Relaxed structures from a DFT study of these cases, among others:
- a bilayer of WSSe (S-W-Se from the bottom) in AbA BaB stacking; sites lettered from the bottom, anions in capitals
- a bilayer of WSSe (S-W-Se from the bottom) in AbA CbC stacking; sites lettered from the bottom, anions in capitals
- a bilayer of WSSe (S-W-Se from the bottom) midway between AbA BaB and AbA CbC stacking; sites lettered from the bottom, anions in capitals
- a bilayer of WSSe (S-W-Se from the bottom) in AbA AcA stacking; sites lettered from the bottom, anions in capitals
- a bilayer of WSSe (S-W-Se from the bottom) sliding from AbA BaB to AbA CbC stacking; sites lettered from the bottom, anions in capitals
- a bilayer of WSSe (S-W-Se from the bottom) with its upper layer shifted 1/6 of the cell's long diagonal from AbA AcA stacking; sites lettered from the bottom, anions in capitals
- a bilayer of WSSe (S-W-Se from the bottom) with its upper layer shifted 5/12 of the cell's long diagonal from AbA AcA stacking; sites lettered from the bottom, anions in capitals
- a bilayer of WSSe (S-W-Se from the bottom) with its upper layer shifted 7/12 of the cell's long diagonal from AbA AcA stacking; sites lettered from the bottom, anions in capitals

They can include metastable forms, forms that only their symmetry keeps from distorting, and reference structures, such as a clean host or a free molecule. Many lattices were held, and may come from another functional.

A free-standing sheet (2 S, 2 Se and 2 W atoms), relaxed in r2SCAN+rVV10:
6
Lattice="2.803 -1.6183 0 2.803 1.6183 0 0 0 24" pbc="T T F"
S 0 0 6.884
W 1.869 0 8.416
Se 0 0 10.117
S 0 0 13.883
W 3.737 0 15.415
Se 0 0 17.116

A free-standing sheet (2 S, 2 Se and 2 W atoms), relaxed in r2SCAN+rVV10 with the layers' lateral shift held:
6
Lattice="2.803 -1.6183 0 2.803 1.6183 0 0 0 24" pbc="T T F"
S 0.002 0 7.002
W 1.869 0 8.534
Se 5.604 0 10.235
S 0.937 0 13.765
W 4.672 0 15.297
Se 0.932 0 16.998

A free-standing sheet (2 S, 2 Se and 2 W atoms), relaxed in r2SCAN+rVV10:
6
Lattice="2.803 -1.6183 0 2.803 1.6183 0 0 0 24" pbc="T T F"
S 0 0 7.165
W 1.869 0 8.697
Se 0 0 10.399
S 1.869 0 13.601
W 0 0 15.134
Se 1.869 0 16.834

A free-standing sheet (2 S, 2 Se and 2 W atoms), relaxed in r2SCAN+rVV10 with the layers' lateral shift held:
6
Lattice="2.803 -1.6183 0 2.803 1.6183 0 0 0 24" pbc="T T F"
S 5.605 0 7.136
W 1.869 0 8.668
Se 0.001 0 10.369
S 2.335 0 13.631
W 0.467 0 15.164
Se 2.337 0 16.864

A free-standing sheet (2 S, 2 Se and 2 W atoms), relaxed in r2SCAN+rVV10 with the layers' lateral shift held:
6
Lattice="2.803 -1.6183 0 2.803 1.6183 0 0 0 24" pbc="T T F"
S 5.605 0 7.101
W 1.869 0 8.633
Se 0 0 10.334
S 2.803 0 13.666
W 0.934 0 15.198
Se 2.804 0 16.899

A free-standing sheet (2 S, 2 Se and 2 W atoms), relaxed in r2SCAN+rVV10 with the layers' lateral shift held:
6
Lattice="2.803 -1.6183 0 2.803 1.6183 0 0 0 24" pbc="T T F"
S 0 0 7.104
W 1.869 0 8.636
Se 5.605 0 10.337
S 3.271 0 13.663
W 1.401 0 15.195
Se 3.27 0 16.896

A free-standing sheet (2 S, 2 Se and 2 W atoms), relaxed in r2SCAN+rVV10:
6
Lattice="2.803 -1.6183 0 2.803 1.6183 0 0 0 24" pbc="T T F"
S 0 0 7.122
W 1.869 0 8.654
Se 0 0 10.355
S 3.737 0 13.646
W 1.869 0 15.177
Se 3.737 0 16.878

A free-standing sheet (2 S, 2 Se and 2 W atoms), relaxed in r2SCAN+rVV10 with the layers' lateral shift held:
6
Lattice="2.803 -1.6183 0 2.803 1.6183 0 0 0 24" pbc="T T F"
S 5.604 0 6.988
W 1.868 0 8.52
Se 0.002 0 10.222
S 4.67 0 13.779
W 2.803 0 15.311
Se 4.674 0 17.012

A free-standing sheet (2 S, 2 Se and 2 W atoms), relaxed in rev-vdW-DF2:
6
Lattice="2.8004 -1.6168 0 2.8004 1.6168 0 0 0 24" pbc="T T F"
S 0 0 6.893
W 1.867 0 8.438
Se 0 0 10.16
S 0 0 13.841
W 3.734 0 15.387
Se 0 0 17.107

A free-standing sheet (2 S, 2 Se and 2 W atoms), relaxed in rev-vdW-DF2 with the layers' lateral shift held:
6
Lattice="2.8004 -1.6168 0 2.8004 1.6168 0 0 0 24" pbc="T T F"
S 0.002 0 7.007
W 1.867 0 8.552
Se 5.598 0 10.273
S 0.936 0 13.727
W 4.667 0 15.273
Se 0.931 0 16.993

A free-standing sheet (2 S, 2 Se and 2 W atoms), relaxed in rev-vdW-DF2:
6
Lattice="2.8004 -1.6168 0 2.8004 1.6168 0 0 0 24" pbc="T T F"
S 0 0 7.175
W 1.867 0 8.72
Se 0 0 10.442
S 1.867 0 13.558
W 0 0 15.105
Se 1.867 0 16.824

A free-standing sheet (2 S, 2 Se and 2 W atoms), relaxed in rev-vdW-DF2 with the layers' lateral shift held:
6
Lattice="2.8004 -1.6168 0 2.8004 1.6168 0 0 0 24" pbc="T T F"
S 5.599 0 7.143
W 1.867 0 8.688
Se 0.001 0 10.41
S 2.332 0 13.59
W 0.466 0 15.137
Se 2.335 0 16.857

A free-standing sheet (2 S, 2 Se and 2 W atoms), relaxed in rev-vdW-DF2 with the layers' lateral shift held:
6
Lattice="2.8004 -1.6168 0 2.8004 1.6168 0 0 0 24" pbc="T T F"
S 5.6 0 7.106
W 1.867 0 8.651
Se 0 0 10.373
S 2.8 0 13.627
W 0.933 0 15.173
Se 2.801 0 16.894

A free-standing sheet (2 S, 2 Se and 2 W atoms), relaxed in rev-vdW-DF2 with the layers' lateral shift held:
6
Lattice="2.8004 -1.6168 0 2.8004 1.6168 0 0 0 24" pbc="T T F"
S 0 0 7.112
W 1.867 0 8.657
Se -0.001 0 10.378
S 3.267 0 13.622
W 1.4 0 15.168
Se 3.267 0 16.888

A free-standing sheet (2 S, 2 Se and 2 W atoms), relaxed in rev-vdW-DF2:
6
Lattice="2.8004 -1.6168 0 2.8004 1.6168 0 0 0 24" pbc="T T F"
S 0 0 7.13
W 1.867 0 8.675
Se 0 0 10.396
S 3.734 0 13.604
W 1.867 0 15.15
Se 3.734 0 16.87

A free-standing sheet (2 S, 2 Se and 2 W atoms), relaxed in rev-vdW-DF2 with the layers' lateral shift held:
6
Lattice="2.8004 -1.6168 0 2.8004 1.6168 0 0 0 24" pbc="T T F"
S 5.599 0 6.993
W 1.867 0 8.537
Se 0.002 0 10.259
S 4.666 0 13.741
W 2.8 0 15.287
Se 4.669 0 17.007

A free-standing sheet (2 S, 2 Se and 2 W atoms), relaxed in optB86b-vdW:
6
Lattice="2.7986 -1.6158 0 2.7986 1.6158 0 0 0 24" pbc="T T F"
S 0 0 6.888
W 1.866 0 8.434
Se 0 0 10.156
S 0 0 13.845
W 3.731 0 15.391
Se 0 0 17.112

A free-standing sheet (2 S, 2 Se and 2 W atoms), relaxed in optB86b-vdW with the layers' lateral shift held:
6
Lattice="2.7986 -1.6158 0 2.7986 1.6158 0 0 0 24" pbc="T T F"
S 0.002 0 6.999
W 1.866 0 8.545
Se 5.595 0 10.267
S 0.935 0 13.733
W 4.664 0 15.28
Se 0.93 0 17

A free-standing sheet (2 S, 2 Se and 2 W atoms), relaxed in optB86b-vdW:
6
Lattice="2.7986 -1.6158 0 2.7986 1.6158 0 0 0 24" pbc="T T F"
S 0 0 7.165
W 1.866 0 8.711
Se 0 0 10.433
S 1.866 0 13.567
W 0 0 15.114
Se 1.866 0 16.835

A free-standing sheet (2 S, 2 Se and 2 W atoms), relaxed in optB86b-vdW with the layers' lateral shift held:
6
Lattice="2.7986 -1.6158 0 2.7986 1.6158 0 0 0 24" pbc="T T F"
S 5.596 0 7.135
W 1.866 0 8.681
Se 0.001 0 10.403
S 2.331 0 13.597
W 0.466 0 15.145
Se 2.334 0 16.865

A free-standing sheet (2 S, 2 Se and 2 W atoms), relaxed in optB86b-vdW with the layers' lateral shift held:
6
Lattice="2.7986 -1.6158 0 2.7986 1.6158 0 0 0 24" pbc="T T F"
S 5.597 0 7.098
W 1.866 0 8.643
Se 0 0 10.365
S 2.798 0 13.635
W 0.933 0 15.182
Se 2.799 0 16.902

A free-standing sheet (2 S, 2 Se and 2 W atoms), relaxed in optB86b-vdW with the layers' lateral shift held:
6
Lattice="2.7986 -1.6158 0 2.7986 1.6158 0 0 0 24" pbc="T T F"
S 0 0 7.102
W 1.866 0 8.648
Se 5.597 0 10.369
S 3.265 0 13.631
W 1.399 0 15.177
Se 3.265 0 16.898

A free-standing sheet (2 S, 2 Se and 2 W atoms), relaxed in optB86b-vdW:
6
Lattice="2.7986 -1.6158 0 2.7986 1.6158 0 0 0 24" pbc="T T F"
S 0 0 7.12
W 1.866 0 8.666
Se 0 0 10.387
S 3.731 0 13.613
W 1.866 0 15.159
Se 3.731 0 16.88

A free-standing sheet (2 S, 2 Se and 2 W atoms), relaxed in optB86b-vdW with the layers' lateral shift held:
6
Lattice="2.7986 -1.6158 0 2.7986 1.6158 0 0 0 24" pbc="T T F"
S 5.595 0 6.986
W 1.866 0 8.531
Se 0.002 0 10.253
S 4.663 0 13.747
W 2.799 0 15.294
Se 4.666 0 17.014

A free-standing sheet (2 S, 2 Se and 2 W atoms), relaxed in LDA:
6
Lattice="2.7634 -1.5954 0 2.7634 1.5954 0 0 0 24" pbc="T T F"
S 0 0 6.921
W 1.842 0 8.452
Se 0 0 10.157
S 0 0 13.843
W 3.685 0 15.375
Se 0 0 17.079

A free-standing sheet (2 S, 2 Se and 2 W atoms), relaxed in LDA with the layers' lateral shift held:
6
Lattice="2.7634 -1.5954 0 2.7634 1.5954 0 0 0 24" pbc="T T F"
S 0.002 0 7.053
W 1.842 0 8.583
Se 5.525 0 10.289
S 0.923 0 13.711
W 4.606 0 15.243
Se 0.919 0 16.947

A free-standing sheet (2 S, 2 Se and 2 W atoms), relaxed in LDA:
6
Lattice="2.7634 -1.5954 0 2.7634 1.5954 0 0 0 24" pbc="T T F"
S 0 0 7.26
W 1.842 0 8.79
Se 0 0 10.498
S 1.842 0 13.502
W 0 0 15.036
Se 1.842 0 16.74

A free-standing sheet (2 S, 2 Se and 2 W atoms), relaxed in LDA with the layers' lateral shift held:
6
Lattice="2.7634 -1.5954 0 2.7634 1.5954 0 0 0 24" pbc="T T F"
S 5.525 0 7.222
W 1.843 0 8.752
Se 0.001 0 10.459
S 2.301 0 13.541
W 0.46 0 15.074
Se 2.305 0 16.778

A free-standing sheet (2 S, 2 Se and 2 W atoms), relaxed in LDA with the layers' lateral shift held:
6
Lattice="2.7634 -1.5954 0 2.7634 1.5954 0 0 0 24" pbc="T T F"
S 5.526 0 7.17
W 1.843 0 8.701
Se 0.001 0 10.407
S 2.762 0 13.593
W 0.921 0 15.125
Se 2.765 0 16.83

A free-standing sheet (2 S, 2 Se and 2 W atoms), relaxed in LDA with the layers' lateral shift held:
6
Lattice="2.7634 -1.5954 0 2.7634 1.5954 0 0 0 24" pbc="T T F"
S 0 0 7.167
W 1.842 0 8.698
Se 0 0 10.404
S 3.224 0 13.597
W 1.382 0 15.128
Se 3.224 0 16.833

A free-standing sheet (2 S, 2 Se and 2 W atoms), relaxed in LDA:
6
Lattice="2.7634 -1.5954 0 2.7634 1.5954 0 0 0 24" pbc="T T F"
S 0 0 7.189
W 1.842 0 8.72
Se 0 0 10.425
S 3.685 0 13.575
W 1.842 0 15.107
Se 3.685 0 16.811

A free-standing sheet (2 S, 2 Se and 2 W atoms), relaxed in LDA with the layers' lateral shift held:
6
Lattice="2.7634 -1.5954 0 2.7634 1.5954 0 0 0 24" pbc="T T F"
S 5.526 0 7.031
W 1.842 0 8.562
Se 0.001 0 10.268
S 4.605 0 13.733
W 2.763 0 15.265
Se 4.607 0 16.969

A free-standing sheet (2 S, 2 Se and 2 W atoms), relaxed in r2SCAN+rVV10 with the layers' lateral shift held:
6
Lattice="2.803 -1.6183 0 2.803 1.6183 0 0 0 24" pbc="T T F"
S 2.803 1.616 7.058
W 1.869 0 8.59
Se 2.803 -1.615 10.291
S 2.803 0.402 13.709
W 0.934 0.405 15.241
Se 2.804 0.407 16.942
